Relaxed structures from a DFT study of B on Si's site next to Zn on Si's site in Si (Fd-3m)

They can include metastable forms and reference structures, such as a clean host or a free molecule. Learned potentials proposed many of the starting structures, and made any amorphous part.

A periodic cell (BSi254Zn, net moment 1 μB), relaxed in DD-r2SCAN (8.5% exact exchange):
256
Lattice="-10.8755 10.8755 10.8755 10.8755 -10.8755 10.8755 10.8755 10.8755 -10.8755" pbc="T T T"
Si 9.547 9.558 -9.514
Si 8.154 10.873 -8.155
Si 14.941 6.801 -6.796
Si 6.794 9.514 -6.795
Si 12.161 9.47 -6.832
Si 13.566 8.166 -5.456
Si 10.866 10.861 -5.451
Si 5.431 5.433 -5.433
Si 8.149 8.152 -5.436
Si 5.437 10.876 -5.438
Si 4.074 4.074 -4.071
Si 9.509 4.075 -4.075
Si 14.954 4.079 -4.078
Si 6.79 6.794 -4.075
Si 12.231 6.794 -4.08
Si 4.077 9.516 -4.077
Si 9.506 9.516 -4.079
Si 6.813 12.236 -4.096
Si 4.08 14.953 -4.081
Si 5.407 2.715 -2.687
Si 10.875 2.719 -2.719
Si 16.314 2.718 -2.717
Si 2.72 5.42 -2.698
Si 8.149 5.435 -2.715
Si 13.593 5.436 -2.719
Si 5.433 8.154 -2.716
Si 10.871 8.157 -2.723
Si 2.718 10.876 -2.719
Si 8.15 10.874 -2.718
Si 5.446 13.594 -2.729
Si 9.517 1.36 -1.358
Si 14.952 1.359 -1.358
Si 6.788 4.076 -1.353
Si 12.234 4.078 -1.358
Si 4.076 6.795 -1.354
Si 9.512 6.797 -1.36
Si 1.359 9.517 -1.358
Si 6.792 9.515 -1.358
Si 4.083 12.236 -1.365
Si 1.358 14.952 -1.358
Si 4.075 17.668 -1.362
Si 4.025 1.365 -1.319
Si 1.356 4.056 -1.33
Si 5.438 0.018 -0.002
Si 16.312 0.002 0.002
Si 8.158 2.722 0.001
Si 13.593 2.718 0.002
Si 0 5.435 0.004
Si 5.409 5.414 0.006
Si 10.876 5.44 -0.001
Si 8.146 8.149 0
Si 2.716 8.157 0.002
Si 0 10.876 0.002
Si 5.435 10.876 0.001
Si 10.873 10.874 -0.004
Si 2.721 13.593 -0.002
Si 5.434 16.315 0.003
Si 2.701 19.031 -0.002
Si 0.116 0.123 0.129
Si 2.595 2.603 0.129
B 1.085 1.634 1.087
Si 9.517 -1.358 1.362
Si 14.953 -1.358 1.362
Si 6.799 1.371 1.365
Si 12.234 1.358 1.363
Si 17.672 1.359 1.362
Si 4.036 4.047 1.362
Si -1.338 4.056 1.358
Si 9.519 4.084 1.36
Si 14.952 4.081 1.359
Si 1.359 6.797 1.362
Si 6.783 6.785 1.36
Si 12.236 6.801 1.358
Si 4.077 9.516 1.361
Si 9.512 9.513 1.357
Si 1.36 12.236 1.363
Si 6.799 12.235 1.358
Si 4.076 14.952 1.362
Si 1.347 17.67 1.365
Si 0.117 2.601 2.596
Si 5.429 -2.71 2.727
Si 10.876 -2.721 2.719
Si 16.312 -2.72 2.72
Si 8.157 0.004 2.719
Si 13.593 -0.003 2.723
Si 10.876 2.724 2.722
Si 16.312 2.721 2.718
Si 5.475 2.771 2.723
Si -2.704 5.422 2.722
Si 2.721 5.44 2.721
Si 13.594 5.441 2.719
Si 8.177 5.462 2.719
Si -0.003 8.157 2.718
Si 5.438 8.158 2.72
Si 10.883 8.167 2.718
Si 2.721 10.876 2.723
Si 8.157 10.876 2.718
Si -0.006 13.593 2.722
Si 5.44 13.594 2.719
Si 2.714 16.313 2.718
Si -0.053 18.994 2.723
Zn 2.768 -0.049 2.839
Si -1.321 1.356 4.029
Si 4.123 1.433 4.044
Si 1.362 4.04 4.029
Si 9.516 -4.078 4.081
Si 14.952 -4.081 4.08
Si 12.234 -1.366 4.084
Si 6.793 -1.348 4.08
Si 9.517 1.363 4.08
Si 14.954 1.36 4.078
Si -4.075 4.075 4.078
Si 6.828 4.115 4.078
Si 12.234 4.087 4.084
Si -1.357 6.793 4.078
Si 4.08 6.8 4.08
Si 9.53 6.815 4.081
Si -4.079 9.515 4.079
Si 1.358 9.516 4.078
Si 6.8 9.517 4.08
Si -1.369 12.235 4.084
Si 4.084 12.235 4.084
Si 1.355 14.953 4.08
Si -1.396 17.641 4.078
Si 5.434 -5.435 5.436
Si 10.876 -5.44 5.441
Si 8.153 -2.716 5.436
Si 13.594 -2.728 5.447
Si 5.428 0.028 5.42
Si 10.875 0 5.438
Si -2.691 2.712 5.407
Si 2.733 2.729 5.425
Si 8.159 2.727 5.438
Si 13.592 2.72 5.437
Si -5.436 5.438 5.437
Si 0.006 5.409 5.407
Si 5.442 5.445 5.44
Si 10.878 5.453 5.449
Si -2.719 8.155 5.437
Si 2.718 8.157 5.438
Si 8.161 8.162 5.442
Si -5.44 10.875 5.441
Si -0.002 10.877 5.437
Si 5.446 10.875 5.447
Si -2.734 13.591 5.449
Si 2.719 13.595 5.438
Si -0.008 16.311 5.438
Si 9.516 -6.798 6.802
Si 6.794 -4.076 6.795
Si 12.233 -4.091 6.812
Si 9.515 -1.36 6.797
Si 4.067 -1.348 6.769
Si 1.368 1.351 6.767
Si 6.8 1.363 6.795
Si 12.234 1.36 6.797
Si -1.355 4.073 6.786
Si 4.078 4.088 6.797
Si 9.519 4.085 6.8
Si -4.079 6.797 6.799
Si 1.358 6.781 6.78
Si 6.8 6.803 6.8
Si 12.234 6.817 6.816
Si -6.799 9.517 6.799
Si -1.359 9.514 6.795
Si 4.078 9.517 6.799
Si 9.52 9.52 6.805
Si -4.099 12.235 6.816
Si 1.359 12.235 6.797
Si 6.809 12.236 6.812
Si 5.428 -2.709 8.14
Si 2.717 0.002 8.146
Si 0.007 2.711 8.139
Si 0 8.147 8.146
Si 10.877 -8.159 8.168
Si 8.155 -5.437 8.157
Si 10.875 -2.72 8.159
Si 8.158 0.001 8.156
Si 5.437 2.723 8.152
Si 10.875 2.719 8.157
Si -2.717 5.435 8.151
Si 2.72 5.444 8.158
Si 8.159 5.445 8.16
Si 13.591 5.435 8.155
Si -5.441 8.16 8.162
Si 5.439 8.161 8.159
Si 10.879 8.186 8.188
Si -8.157 10.875 8.162
Si -2.717 10.878 8.155
Si 2.718 10.876 8.157
Si 8.174 10.874 8.178
Si 9.538 -9.513 9.545
Si 6.797 -6.796 9.517
Si 4.078 -4.074 9.508
Si 9.515 -4.078 9.517
Si 1.359 -1.358 9.509
Si 6.792 -1.36 9.508
Si -1.356 1.359 9.507
Si 4.077 1.36 9.509
Si 9.516 1.36 9.517
Si -4.077 4.079 9.513
Si 1.359 4.075 9.507
Si 6.797 4.082 9.515
Si -1.361 6.796 9.513
Si 4.079 6.802 9.518
Si 9.518 6.806 9.522
Si -4.074 9.519 9.513
Si 1.358 9.511 9.511
Si 6.799 9.518 9.521
Si -9.522 9.568 9.557
Si 8.159 -8.157 10.88
Si 5.437 -5.435 10.873
Si 2.719 -2.717 10.871
Si 8.153 -2.718 10.873
Si 5.436 0 10.871
Si -2.717 2.718 10.871
Si 2.72 2.721 10.871
Si 8.154 2.718 10.874
Si 0 5.435 10.871
Si 5.445 5.448 10.876
Si 10.872 5.435 10.876
Si -2.721 8.16 10.878
Si 2.718 8.159 10.877
Si 8.179 8.185 10.881
Si 0 10.873 10.874
Si 6.807 -4.089 12.233
Si 4.082 -1.364 12.232
Si 9.513 -1.358 12.234
Si 1.36 1.358 12.231
Si 6.793 1.358 12.233
Si -1.359 4.077 12.232
Si 4.081 4.082 12.232
Si 9.51 4.075 12.236
Si -4.078 6.797 12.235
Si 1.359 6.795 12.233
Si 6.809 6.811 12.235
Si -6.766 9.484 12.175
Si 5.444 -2.725 13.594
Si 2.721 -0.002 13.593
Si 8.153 0 13.594
Si 0.001 2.718 13.594
Si 5.427 2.711 13.593
Si -2.718 5.436 13.599
Si 2.718 5.437 13.594
Si 8.132 5.416 13.595
Si 4.079 -4.078 14.955
Si 1.363 -1.354 14.955
Si -1.359 1.359 14.954
Si 4.073 1.355 14.955
Si -4.08 4.078 14.957
Si 1.359 4.077 14.954
Si 6.779 4.064 14.957
Si 2.719 -2.717 16.316
Si 0.001 0.003 16.317
Si -2.717 2.718 16.317
Si 2.716 2.717 16.317
Si 1.359 1.359 17.678

A periodic cell (BSi254Zn, charge -1), relaxed in DD-r2SCAN (8.5% exact exchange):
256
Lattice="-10.8755 10.8755 10.8755 10.8755 -10.8755 10.8755 10.8755 10.8755 -10.8755" pbc="T T T"
Si 9.514 9.516 -9.515
Si 10.869 8.152 -8.154
Si 12.232 9.513 -6.794
Si 10.87 5.436 -5.438
Si 8.143 8.155 -5.447
Si 5.441 10.877 -5.432
Si 5.431 16.296 -5.416
Si 14.949 4.077 -4.078
Si 6.791 6.793 -4.082
Si 12.228 6.796 -4.075
Si 4.076 9.516 -4.077
Si 9.5 9.512 -4.092
Si 6.806 12.232 -4.065
Si 4.081 14.94 -4.063
Si 10.87 2.719 -2.72
Si 16.313 2.726 -2.715
Si 8.152 5.436 -2.72
Si 13.596 5.44 -2.716
Si 5.436 8.155 -2.72
Si 10.853 8.162 -2.736
Si 8.173 10.875 -2.703
Si 5.438 13.584 -2.706
Si 14.952 1.364 -1.359
Si 6.791 4.074 -1.363
Si 12.228 4.081 -1.36
Si 4.076 6.789 -1.367
Si 9.513 6.793 -1.363
Si 6.798 9.514 -1.358
Si 12.211 9.496 -1.372
Si 4.076 12.229 -1.352
Si 14.915 6.819 -1.337
Si -0.002 0.001 0
Si 10.869 0.002 -0.004
Si 16.318 0.003 -0.005
Si 2.716 2.719 0
Si 8.143 2.709 -0.001
Si 13.593 2.725 0.001
Si 5.436 5.436 -0.001
Si 10.853 5.421 0.006
Si 2.714 8.151 -0.005
Si 8.157 8.154 -0.002
Si 13.526 8.169 0.012
Si 5.437 10.872 0.004
Si 2.715 13.6 -0.004
Si 0.009 16.325 -0.001
Si 12.211 6.785 1.34
Si 4.081 -1.364 1.361
Si 9.514 -1.359 1.36
Si 14.956 -1.358 1.356
Si 1.36 1.357 1.361
Si 6.789 1.354 1.361
Si 12.232 1.363 1.357
Si 17.671 1.364 1.36
Si -1.36 4.078 1.363
Si 4.076 4.079 1.361
Si 9.5 4.065 1.356
Si 14.95 4.089 1.363
Si 1.354 6.797 1.36
Si 6.798 6.798 1.359
Si 4.075 9.512 1.356
Si 9.519 9.513 1.357
Si 1.355 12.237 1.356
Si 6.798 12.234 1.363
Si -1.347 14.969 1.356
Si 4.076 14.954 1.36
Si 1.364 17.68 1.36
Si 10.874 -2.719 2.72
Si 2.721 -0.003 2.722
Si 8.154 0 2.721
Si 13.596 0.003 2.716
Si 19.03 0.002 2.719
Si 0 2.717 2.719
Si 5.441 2.724 2.722
Si 10.874 2.722 2.72
Si 16.311 2.725 2.719
Si 2.715 5.439 2.719
Si 8.173 5.454 2.719
Si 13.594 5.457 2.718
Si -0.008 8.157 2.719
Si 5.437 8.16 2.716
Si 10.917 8.198 2.712
Si 2.714 10.873 2.716
Si 8.16 10.873 2.717
Si -0.005 13.594 2.719
Si 5.436 13.595 2.72
Si 2.718 16.314 2.721
Si 4.077 -4.078 4.083
Si 9.513 -4.079 4.082
Si 6.796 -1.36 4.083
Si 12.236 -1.358 4.076
Si 17.664 -1.359 4.073
Si -1.359 1.359 4.081
Si 4.08 1.361 4.082
Si 9.516 1.362 4.078
Si 14.956 1.362 4.081
Si -4.079 4.081 4.084
Si 1.359 4.077 4.081
Si 6.806 4.091 4.076
Si 12.24 4.087 4.072
Si -1.363 6.796 4.084
Si 4.076 6.804 4.073
Si 9.546 6.828 4.07
Si -4.067 9.496 4.101
Si 1.355 9.513 4.081
Si 6.798 9.519 4.078
Si -1.37 12.228 4.072
Si 4.075 12.232 4.076
Si 1.356 14.952 4.078
Si -1.374 17.662 4.076
Si 5.438 -5.434 5.445
Si 2.717 -2.719 5.444
Si 8.152 -2.72 5.446
Si 13.592 -2.719 5.439
Si -0.001 0 5.441
Si 5.436 0 5.444
Si 10.876 0 5.437
Si -2.719 2.718 5.442
Si 2.717 2.719 5.441
Si 8.157 2.723 5.438
Si 13.593 2.722 5.438
Si -0.001 5.436 5.442
Si 10.88 5.447 5.432
Si 5.437 5.45 5.428
Si 2.715 8.152 5.444
Si 8.161 8.158 5.433
Si -0.005 10.876 5.438
Si 5.436 10.877 5.439
Si -2.73 13.589 5.432
Si 2.717 13.593 5.437
Si -2.703 8.162 5.459
Si 9.512 -6.795 6.8
Si 6.784 -4.067 6.815
Si 12.23 -4.079 6.799
Si 4.074 -1.357 6.808
Si 9.515 -1.356 6.797
Si 1.365 1.353 6.806
Si 6.797 1.365 6.8
Si 12.234 1.362 6.796
Si -1.356 4.073 6.805
Si 4.08 4.093 6.784
Si 9.519 4.086 6.793
Si -4.075 6.793 6.799
Si 1.36 6.787 6.81
Si 6.8 6.802 6.794
Si 12.242 6.828 6.767
Si -1.347 9.512 6.813
Si 4.076 9.517 6.798
Si 9.534 9.515 6.779
Si -4.111 12.227 6.767
Si 1.356 12.234 6.796
Si 6.796 12.238 6.799
Si -1.368 14.949 6.793
Si 13.591 -5.451 8.144
Si 5.431 2.74 8.14
Si 13.594 5.454 8.14
Si -2.736 10.875 8.14
Si 8.168 10.877 8.144
Si 8.15 -5.433 8.162
Si 5.425 -2.707 8.186
Si 10.867 -2.72 8.161
Si 2.719 -0.002 8.176
Si 8.153 -0.003 8.159
Si 13.591 0 8.158
Si 0.004 2.713 8.166
Si 10.874 2.723 8.155
Si -2.718 5.436 8.161
Si 2.718 5.42 8.173
Si 8.157 5.441 8.155
Si -5.437 8.154 8.155
Si 0.008 8.155 8.169
Si 5.437 8.157 8.155
Si 10.88 8.158 8.151
Si 2.718 10.878 8.158
Si -5.441 13.589 8.151
Si 9.514 -9.513 9.516
Si 6.784 -6.78 9.528
Si 12.23 -6.796 9.516
Si 9.498 -4.067 9.528
Si 12.229 -1.359 9.517
Si 6.774 -1.322 9.538
Si -1.33 1.351 9.547
Si 4.097 1.381 9.504
Si 9.512 1.365 9.515
Si 1.366 4.047 9.547
Si -4.075 4.074 9.521
Si 6.8 4.08 9.512
Si 12.236 4.091 9.506
Si -6.797 6.798 9.514
Si -1.357 6.793 9.521
Si 4.078 6.795 9.517
Si 9.519 6.801 9.512
Si -4.08 9.515 9.514
Si 1.364 9.517 9.524
Si 6.804 9.517 9.509
Si -6.801 12.234 9.515
Si -1.374 12.233 9.506
Si 8.152 -8.149 10.874
Si 5.425 -5.409 10.888
Si 10.867 -5.434 10.875
Si 8.126 -2.707 10.887
Si 0.041 -0.007 10.917
Si 10.868 0 10.877
Si 5.425 0.067 10.888
Si -2.714 2.713 10.877
Si 2.725 2.676 10.916
Si 8.172 2.74 10.881
Si -5.438 5.436 10.876
Si 0.004 5.432 10.877
Si 5.438 5.436 10.874
Si -8.155 8.16 10.875
Si -2.718 8.155 10.876
Si 2.721 8.156 10.879
Si 8.157 8.156 10.875
Si -5.442 10.872 10.875
Zn 4.182 -1.464 12.13
Si 9.504 -1.357 12.238
Si 6.809 1.381 12.216
Si -1.342 4.059 12.234
Si 4.08 4.073 12.232
Si -4.072 6.789 12.236
Si 1.359 6.795 12.238
Si 6.795 6.795 12.234
Si 6.774 -4.057 12.273
Si 1.481 1.236 12.354
Si 8.153 -5.435 13.592
Si 8.136 -0.001 13.594
Si 0.027 2.69 13.593
Si 5.396 2.676 13.587
Si -2.707 5.424 13.596
Si 2.72 5.433 13.593
Si 8.139 5.42 13.594
Si -5.433 8.151 13.598
Si 5.433 8.155 13.591
Si 5.424 -2.707 13.661
B 2.436 0.282 13.876
Si 1.481 -1.24 14.832
Si 3.959 1.236 14.831
Si 6.765 4.047 14.946
Si 4.097 -4.091 14.976
Si -1.353 1.357 14.952
Si -4.079 4.079 14.957
Si 1.36 4.07 14.952
Si 4.074 6.795 14.954
Si 2.725 -2.678 16.271
Si 0.026 -0.002 16.286
Si 5.396 -0.007 16.271
Si -2.717 2.718 16.313
Si 2.719 2.69 16.285
Si -0.001 5.435 16.313
Si 5.435 5.432 16.308
Si 4.08 -1.362 17.668
Si 1.36 1.357 17.665
Si 4.078 4.059 17.654
Si 2.72 -0.002 19.028
Si -0.001 2.718 19.03
Si 1.359 -1.357 20.39

A periodic cell (BSi254Zn, charge -2, net moment 1 μB), relaxed in DD-r2SCAN (8.5% exact exchange):
256
Lattice="-10.8755 10.8755 10.8755 10.8755 -10.8755 10.8755 10.8755 10.8755 -10.8755" pbc="T T T"
Si 9.515 9.517 -9.517
Si 10.87 8.152 -8.154
Si 8.155 10.878 -8.157
Si 12.233 9.513 -6.793
Si 10.872 5.436 -5.437
Si 8.146 8.156 -5.445
Si 5.442 10.878 -5.432
Si 5.43 16.302 -5.424
Si 14.948 4.085 -4.071
Si 6.791 6.791 -4.084
Si 12.229 6.796 -4.074
Si 4.077 9.515 -4.078
Si 9.504 9.512 -4.087
Si 6.808 12.233 -4.065
Si 4.082 14.944 -4.066
Si 10.872 2.72 -2.72
Si 16.315 2.727 -2.716
Si 8.154 5.437 -2.72
Si 13.6 5.453 -2.703
Si 5.439 8.155 -2.72
Si 10.861 8.164 -2.73
Si 2.716 10.875 -2.718
Si 8.176 10.877 -2.701
Si 5.438 13.587 -2.708
Si 14.953 1.365 -1.359
Si 6.791 4.073 -1.366
Si 12.229 4.083 -1.36
Si 4.076 6.791 -1.365
Si 9.516 6.793 -1.363
Si 6.802 9.514 -1.357
Si 12.224 9.486 -1.357
Si 4.078 12.229 -1.353
Si 10.87 0.002 -0.004
Si 16.316 0.002 -0.003
Si 2.717 2.719 -0.003
Si 8.146 2.711 0
Si 13.595 2.727 0.001
Si 5.439 5.437 -0.001
Si 10.861 5.426 0.008
Si 2.716 8.153 -0.003
Si 8.165 8.158 0.002
Si 5.441 10.873 0.004
Si 2.716 13.599 -0.004
Si 0.007 16.324 0
Si 12.224 6.799 1.33
Si 4.08 -1.361 1.36
Si 9.515 -1.36 1.36
Si 14.955 -1.359 1.358
Si 1.359 1.36 1.36
Si 6.79 1.354 1.359
Si 12.233 1.364 1.356
Si 17.672 1.365 1.36
Si -1.367 4.085 1.365
Si 4.077 4.078 1.359
Si 9.504 4.069 1.355
Si 14.95 4.094 1.363
Si 1.354 6.797 1.36
Si 6.802 6.799 1.357
Si 4.077 9.514 1.358
Si 9.534 9.513 1.357
Si 1.355 12.236 1.356
Si 6.804 12.232 1.364
Si -1.351 14.966 1.355
Si 4.079 14.954 1.36
Si 1.364 17.679 1.359
Si 5.441 -2.723 2.721
Si 10.875 -2.722 2.72
Si 2.719 -0.001 2.722
Si 8.155 -0.001 2.721
Si 13.595 0.002 2.718
Si -0.003 2.721 2.718
Si 5.442 2.724 2.721
Si 10.876 2.724 2.72
Si 16.312 2.727 2.718
Si 2.716 5.439 2.719
Si 8.176 5.456 2.721
Si 13.596 5.466 2.717
Si -0.009 8.158 2.718
Si 5.441 8.161 2.717
Si 10.935 8.2 2.718
Si 2.716 10.875 2.718
Si 8.171 10.874 2.717
Si -0.006 13.593 2.72
Si 5.44 13.594 2.72
Si 2.719 16.314 2.721
Si 4.078 -4.078 4.084
Si 9.515 -4.081 4.084
Si 6.796 -1.36 4.084
Si 12.234 -1.359 4.079
Si 17.666 -1.36 4.073
Si -1.358 1.359 4.082
Si 4.081 1.361 4.083
Si 9.518 1.362 4.078
Si 14.957 1.364 4.08
Si -4.078 4.083 4.084
Si 1.36 4.076 4.082
Si 6.808 4.091 4.076
Si 12.243 4.092 4.07
Si -1.365 6.796 4.084
Si 4.078 6.804 4.073
Si 9.552 6.833 4.066
Si -4.081 9.486 4.089
Si 1.355 9.513 4.08
Si 6.804 9.52 4.076
Si -1.374 12.226 4.07
Si 4.077 12.235 4.079
Si 1.356 14.951 4.078
Si -1.373 17.662 4.076
Si 5.44 -5.435 5.446
Si 2.719 -2.718 5.446
Si 8.153 -2.721 5.446
Si 13.593 -2.722 5.438
Si 0.001 0.001 5.443
Si 5.436 -0.001 5.446
Si 10.873 -0.001 5.44
Si -2.718 2.72 5.441
Si 2.718 2.717 5.443
Si 8.158 2.721 5.439
Si 13.593 2.724 5.437
Si -0.001 5.436 5.441
Si 5.438 5.448 5.431
Si 10.881 5.449 5.432
Si 2.716 8.152 5.443
Si 8.167 8.16 5.434
Si -0.006 10.876 5.437
Si 5.44 10.876 5.438
Si -2.731 13.588 5.432
Si 2.72 13.597 5.44
Si -2.708 8.164 5.452
Si 9.514 -6.795 6.799
Si 6.784 -4.066 6.817
Si 12.229 -4.081 6.798
Si 4.075 -1.356 6.813
Si 9.509 -1.354 6.804
Si 1.368 1.35 6.811
Si 6.798 1.364 6.802
Si 12.235 1.362 6.795
Si -1.354 4.073 6.806
Si 4.082 4.09 6.788
Si 9.521 4.087 6.792
Si -4.075 6.793 6.797
Si 1.361 6.786 6.81
Si 6.803 6.802 6.792
Si 12.247 6.833 6.761
Si -1.351 9.512 6.809
Si 4.079 9.517 6.798
Si 9.537 9.524 6.776
Si -4.115 12.223 6.761
Si 1.356 12.234 6.795
Si 6.8 12.24 6.798
Si -1.368 14.948 6.792
Si 13.594 -5.45 8.145
Si 5.429 2.732 8.145
Si 13.592 5.456 8.137
Si -5.44 8.158 8.148
Si 10.879 8.16 8.146
Si -2.737 10.877 8.137
Si 8.168 10.875 8.145
Si -5.441 13.59 8.146
Si 8.152 -5.434 8.161
Si 5.426 -2.708 8.19
Si 10.867 -2.721 8.16
Si 2.721 -0.002 8.185
Si 8.141 -0.006 8.172
Si 0.005 2.713 8.168
Si 10.874 2.721 8.155
Si -2.718 5.437 8.159
Si 2.717 5.418 8.175
Si 8.157 5.44 8.156
Si 0.007 8.156 8.167
Si 5.439 8.155 8.156
Si 2.719 10.878 8.158
Si 9.515 -9.511 9.513
Si 6.784 -6.778 9.529
Si 12.229 -6.797 9.513
Si 9.496 -4.066 9.529
Si 12.229 -1.36 9.517
Si 4.108 1.37 9.518
Si 9.511 1.364 9.515
Si -4.072 4.073 9.522
Si 6.801 4.078 9.512
Si 12.237 4.091 9.505
Si -6.795 6.799 9.511
Si -1.354 6.791 9.522
Si 4.08 6.792 9.518
Si 9.521 6.802 9.51
Si -4.081 9.514 9.511
Si 1.364 9.516 9.523
Si 6.803 9.518 9.51
Si -6.802 12.232 9.509
Si -1.373 12.233 9.505
Si 4.037 -4.037 9.558
Si 6.755 -1.319 9.558
Si -1.324 1.347 9.552
Si 1.371 4.042 9.552
Si 10.875 -10.875 10.873
Si 8.153 -8.148 10.873
Si 5.426 -5.405 10.887
Si 10.867 -5.435 10.873
Si 2.697 -2.665 10.93
Si 8.123 -2.708 10.887
Si 0.059 -0.001 10.919
Si 5.383 0.021 10.93
Si 10.867 -0.001 10.877
Si -2.709 2.714 10.879
Si 2.72 2.659 10.919
Si 8.168 2.732 10.883
Si -5.437 5.437 10.874
Si 0.004 5.427 10.879
Si 5.436 5.429 10.877
Si -8.155 8.161 10.872
Si -2.719 8.155 10.874
Si 2.721 8.153 10.88
Si 8.157 8.155 10.874
Si -5.442 10.873 10.872
Si 9.5 -1.356 12.239
Si 6.795 1.37 12.205
Si -1.339 4.057 12.243
Si 4.08 4.059 12.233
Si -4.073 6.791 12.237
Si 1.361 6.79 12.239
Si 6.795 6.792 12.233
Si 6.755 -4.037 12.276
Zn 3.956 -1.238 12.357
Si 1.504 1.215 12.375
Si 8.141 -5.423 13.589
Si 5.383 -2.665 13.616
Si 8.128 -0.002 13.592
Si 0.042 2.676 13.572
Si 5.394 2.659 13.593
Si -2.708 5.426 13.594
Si 2.72 5.422 13.593
Si 8.138 5.418 13.596
Si 5.433 8.153 13.592
B 2.564 0.155 13.75
Si 1.503 -1.219 14.809
Si 3.938 1.215 14.81
Si 6.761 4.042 14.942
Si 4.108 -4.076 14.965
Si -1.338 1.357 14.951
Si -4.076 4.079 14.959
Si 1.362 4.056 14.951
Si 4.074 6.79 14.952
Si 2.72 -2.676 16.254
Si 0.042 -0.023 16.271
Si 5.394 -0.001 16.254
Si -2.709 2.714 16.308
Si 2.741 2.676 16.271
Si 0.005 5.428 16.308
Si 5.434 5.427 16.309
Si 4.08 -1.362 17.654
Si 1.362 1.357 17.651
Si 4.07 4.057 17.652
Si 2.72 -0.002 19.017
Si 0.005 2.714 19.022
Si 1.361 -1.355 20.384
